Relaxed structures: Na2SnBr4

In Na2SnBr4, every Br atom was replaced by Cl or I. Each began in the structure of Na2SnBr4, and the atoms and the lattice relaxed within its symmetry.

Na2SnBr4 (Cmmm), relaxed in PBEsol (GPAW):
{"group": "Cmmm", "cell": {"a": 8.384, "b": 12.021, "c": 4.237}, "sites": [["Br", "4g", 0.248, 0.5, 0], ["Br", "4j", 0, 0.2539, 0.5], ["Na", "4e", 0.25, 0.25, 0], ["Sn", "2c", 0, 0.5, 0.5]]}

Na2SnBr4 (Cmmm), relaxed in LDA (VASP):
{"group": "Cmmm", "cell": {"a": 8.079, "b": 11.667, "c": 4.156}, "sites": [["Br", "4g", 0.242, 0, 0], ["Br", "4j", 0, 0.2485, 0.5], ["Na", "4e", 0.25, 0.25, 0], ["Sn", "2c", 0, 0.5, 0.5]]}

Na2SnBr4 (Cmmm), relaxed in SCAN+rVV10 (VASP):
{"group": "Cmmm", "cell": {"a": 8.281, "b": 11.893, "c": 4.205}, "sites": [["Br", "4g", 0.2445, 0, 0], ["Br", "4j", 0, 0.2498, 0.5], ["Na", "4e", 0.25, 0.25, 0], ["Sn", "2c", 0, 0.5, 0.5]]}

Na2SnBr4 (Cmmm), relaxed in WC (SIESTA):
{"group": "Cmmm", "cell": {"a": 8.45, "b": 12.057, "c": 4.249}, "sites": [["Br", "4g", 0.2479, 0.5, 0], ["Br", "4j", 0, 0.2532, 0.5], ["Na", "4e", 0.25, 0.25, 0], ["Sn", "2c", 0, 0.5, 0.5]]}

Na2SnCl4 (Cmmm), relaxed in r2SCAN (VASP):
{"group": "Cmmm", "cell": {"a": 7.902, "b": 11.489, "c": 4.089}, "sites": [["Cl", "4g", 0.2495, 0.5, 0], ["Cl", "4j", 0, 0.2538, 0.5], ["Na", "4e", 0.25, 0.25, 0], ["Sn", "2c", 0, 0.5, 0.5]]}

Na2SnCl4 (Cmmm), relaxed in SCAN+rVV10 (VASP):
{"group": "Cmmm", "cell": {"a": 7.742, "b": 11.289, "c": 4.062}, "sites": [["Cl", "4g", 0.2445, 0, 0], ["Cl", "4j", 0, 0.2505, 0.5], ["Na", "4e", 0.25, 0.25, 0], ["Sn", "2c", 0, 0.5, 0.5]]}

Na2SnI4 (Cmmm), relaxed in LDA (VASP):
{"group": "Cmmm", "cell": {"a": 8.756, "b": 12.487, "c": 4.417}, "sites": [["I", "4g", 0.2439, 0, 0], ["I", "4j", 0, 0.2483, 0.5], ["Na", "4e", 0.25, 0.25, 0], ["Sn", "2c", 0, 0.5, 0.5]]}

Na2SnI4 (Cmmm), relaxed in r2SCAN (GPAW):
{"group": "Cmmm", "cell": {"a": 9.139, "b": 12.979, "c": 4.557}, "sites": [["I", "4g", 0.2469, 0.5, 0], ["I", "4j", 0, 0.2534, 0.5], ["Na", "4e", 0.25, 0.25, 0], ["Sn", "2c", 0, 0.5, 0.5]]}

Na2SnI4 (Cmmm), relaxed in SCAN+rVV10 (VASP):
{"group": "Cmmm", "cell": {"a": 8.984, "b": 12.773, "c": 4.493}, "sites": [["I", "4g", 0.247, 0, 0], ["I", "4j", 0, 0.2502, 0.5], ["Na", "4e", 0.25, 0.25, 0], ["Sn", "2c", 0, 0.5, 0.5]]}

Na2SnI4 (Cmmm), relaxed in WC (SIESTA):
{"group": "Cmmm", "cell": {"a": 9.084, "b": 12.831, "c": 4.5}, "sites": [["I", "4g", 0.2484, 0.5, 0], ["I", "4j", 0, 0.2519, 0.5], ["Na", "4e", 0.25, 0.25, 0], ["Sn", "2c", 0, 0.5, 0.5]]}

Na2SnCl4 (Cmmm), held on the lattice of Na2SnBr4, relaxed in PBEsol (GPAW):
{"group": "Cmmm", "cell": {"a": 8.385, "b": 12.022, "c": 4.237}, "sites": [["Cl", "4g", 0.2268, 0.5, 0], ["Cl", "4j", 0, 0.2649, 0.5], ["Na", "4e", 0.25, 0.25, 0], ["Sn", "2c", 0, 0.5, 0.5]]}

Na2SnCl4 (Cmmm), held on the lattice of Na2SnBr4, relaxed in r2SCAN (VASP):
{"group": "Cmmm", "cell": {"a": 8.383, "b": 12.062, "c": 4.266}, "sites": [["Cl", "4g", 0.2295, 0.5, 0], ["Cl", "4j", 0, 0.2634, 0.5], ["Na", "4e", 0.25, 0.25, 0], ["Sn", "2c", 0, 0.5, 0.5]]}

Na2SnCl4 (Cmmm), held on the lattice of Na2SnBr4, relaxed in SCAN+rVV10 (VASP):
{"group": "Cmmm", "cell": {"a": 8.281, "b": 11.893, "c": 4.204}, "sites": [["Cl", "4g", 0.2348, 0.5, 0], ["Cl", "4j", 0, 0.261, 0.5], ["Na", "4e", 0.25, 0.25, 0], ["Sn", "2c", 0, 0.5, 0.5]]}
